Relaxed structures: Fe(110) on CaCO3(10−14) (calcite structure)

The metal film is strained to fit the substrate, and the learned potential PET-MAD placed it. DFT then relaxed the substrate's upper half and the film's two nearest planes, with the rest of the film rigid.

The substrate's slab alone (12 C, 12 Ca and 36 O atoms), relaxed in r2SCAN+rVV10:
60
Lattice="-9.4627 0 0 -4.1921 -8.4835 0 0 0 26.1929" pbc="T T F"
O -9.842 -8.112 5.501
O -5.586 -7.35 5.5
O -3.015 -3.87 5.501
O -8.222 -3.108 5.5
O -10.842 -5.281 6.095
O -6.123 -5.259 6.097
O -8.759 -1.017 6.097
O -4.014 -1.039 6.095
C -8.808 -8.376 6.18
C -5.363 -6.307 6.181
C -11.444 -4.134 6.18
C -7.999 -2.065 6.181
Ca -11.877 -7.395 6.257
Ca -8.478 -5.25 6.256
Ca -5.049 -3.153 6.257
Ca -1.651 -1.008 6.256
O -8.304 -7.477 6.979
O -4.334 -6.256 6.98
O -10.939 -3.235 6.979
O -6.969 -2.014 6.98
O -8.472 -4.506 8.45
O -1.645 -0.264 8.45
O -11.208 -7.721 8.451
O -4.381 -3.479 8.451
Ca -7.845 -7.813 9.227
C -10.869 -6.753 9.227
O -11.548 -5.661 9.227
O -6.777 -5.724 9.227
Ca -4.431 -5.692 9.227
C -7.456 -4.632 9.227
Ca -10.48 -3.572 9.227
C -4.042 -2.511 9.227
O -9.412 -1.483 9.227
Ca -7.066 -1.451 9.227
O -4.721 -1.419 9.227
C -0.628 -0.39 9.227
O -4.485 -7.906 10.005
O -9.85 -6.879 9.999
O -7.114 -3.662 9.998
O -3.023 -2.637 10.002
O -7.38 -8.158 11.476
O -4.534 -5.076 11.482
O -9.906 -3.965 11.463
O -7.156 -0.832 11.469
Ca -13.319 -8.279 12.193
Ca -9.89 -6.185 12.194
Ca -6.502 -4.022 12.19
Ca -3.073 -1.906 12.193
C -6.902 -7.255 12.285
O -12.242 -6.185 12.312
C -3.483 -5.091 12.257
C -9.505 -3.004 12.25
O -10.191 -1.899 12.271
O -5.419 -1.939 12.331
C -6.134 -0.855 12.277
O -7.531 -6.121 12.375
O -3.167 -4.071 12.934
O -10.051 -8.331 12.989
O -5.864 -7.495 12.966
O -8.474 -3.15 12.971

The substrate's slab alone (12 C, 12 Ca and 36 O atoms), relaxed in r2SCAN+rVV10:
60
Lattice="-9.4627 0 0 -4.1921 -8.4835 0 0 0 26.1929" pbc="T T F"
O -9.842 -8.112 5.501
O -5.586 -7.35 5.5
O -3.015 -3.87 5.501
O -8.222 -3.108 5.5
O -10.842 -5.281 6.095
O -6.123 -5.259 6.097
O -8.759 -1.017 6.097
O -4.014 -1.039 6.095
C -8.808 -8.376 6.18
C -5.363 -6.307 6.181
C -11.444 -4.134 6.18
C -7.999 -2.065 6.181
Ca -11.877 -7.395 6.257
Ca -8.478 -5.25 6.256
Ca -5.049 -3.153 6.257
Ca -1.651 -1.008 6.256
O -8.304 -7.477 6.979
O -4.334 -6.256 6.98
O -10.939 -3.235 6.979
O -6.969 -2.014 6.98
O -8.472 -4.506 8.45
O -1.645 -0.264 8.45
O -11.208 -7.721 8.451
O -4.381 -3.479 8.451
Ca -7.845 -7.813 9.227
C -10.869 -6.753 9.227
O -11.548 -5.661 9.227
O -6.777 -5.724 9.227
Ca -4.431 -5.692 9.227
C -7.456 -4.632 9.227
Ca -10.48 -3.572 9.227
C -4.042 -2.511 9.227
O -9.412 -1.483 9.227
Ca -7.066 -1.451 9.227
O -4.721 -1.419 9.227
C -0.628 -0.39 9.227
O -4.482 -7.907 10.005
O -9.852 -6.879 10.004
O -7.118 -3.665 10.005
O -3.024 -2.637 10.004
O -7.368 -8.16 11.468
O -4.519 -5.125 11.474
O -10.003 -3.918 11.468
O -7.155 -0.883 11.474
Ca -13.278 -8.242 12.196
Ca -9.845 -6.143 12.198
Ca -6.451 -4.001 12.196
Ca -3.017 -1.901 12.198
C -6.875 -7.261 12.274
C -3.489 -5.085 12.272
C -9.511 -3.02 12.274
C -6.124 -0.843 12.272
O -12.199 -6.141 12.351
O -7.482 -6.115 12.354
O -10.117 -1.873 12.354
O -5.372 -1.9 12.351
O -10.08 -8.289 12.955
O -5.848 -7.523 12.965
O -3.252 -4.047 12.955
O -8.484 -3.281 12.965

The strained film alone (56 Fe atoms), relaxed in r2SCAN+rVV10:
56
Lattice="-9.4627 0 0 -4.1921 -8.4835 0 0 0 26.1929" pbc="T T F"
Fe -12.819 -8.378 15.224
Fe -8.087 -8.378 15.224
Fe -10.192 -7.166 15.224
Fe -5.461 -7.166 15.224
Fe -12.297 -5.954 15.224
Fe -7.565 -5.954 15.224
Fe -9.67 -4.742 15.224
Fe -4.939 -4.742 15.224
Fe -7.044 -3.53 15.224
Fe -2.312 -3.53 15.224
Fe -9.148 -2.318 15.224
Fe -4.417 -2.318 15.224
Fe -6.522 -1.106 15.224
Fe -1.79 -1.106 15.224
Fe -11.509 -7.766 17.214
Fe -6.778 -7.766 17.214
Fe -8.883 -6.555 17.214
Fe -4.151 -6.555 17.214
Fe -10.987 -5.343 17.214
Fe -6.256 -5.343 17.214
Fe -8.361 -4.131 17.214
Fe -3.629 -4.131 17.214
Fe -10.466 -2.919 17.214
Fe -5.734 -2.919 17.214
Fe -7.839 -1.707 17.214
Fe -3.108 -1.707 17.214
Fe -5.212 -0.495 17.214
Fe -0.481 -0.495 17.214
Fe -12.835 -8.349 19.239
Fe -8.104 -8.349 19.239
Fe -10.209 -7.137 19.239
Fe -5.477 -7.137 19.239
Fe -12.314 -5.925 19.239
Fe -7.582 -5.925 19.239
Fe -9.687 -4.714 19.239
Fe -4.956 -4.714 19.239
Fe -7.06 -3.502 19.239
Fe -2.329 -3.502 19.239
Fe -9.165 -2.29 19.239
Fe -4.434 -2.29 19.239
Fe -6.539 -1.078 19.239
Fe -1.807 -1.078 19.239
Fe -11.522 -7.743 21.258
Fe -6.791 -7.743 21.258
Fe -8.895 -6.531 21.258
Fe -4.164 -6.531 21.258
Fe -11 -5.32 21.258
Fe -6.269 -5.32 21.258
Fe -8.374 -4.108 21.258
Fe -3.642 -4.108 21.258
Fe -10.478 -2.896 21.258
Fe -5.747 -2.896 21.258
Fe -7.852 -1.684 21.258
Fe -3.12 -1.684 21.258
Fe -5.225 -0.472 21.258
Fe -0.494 -0.472 21.258
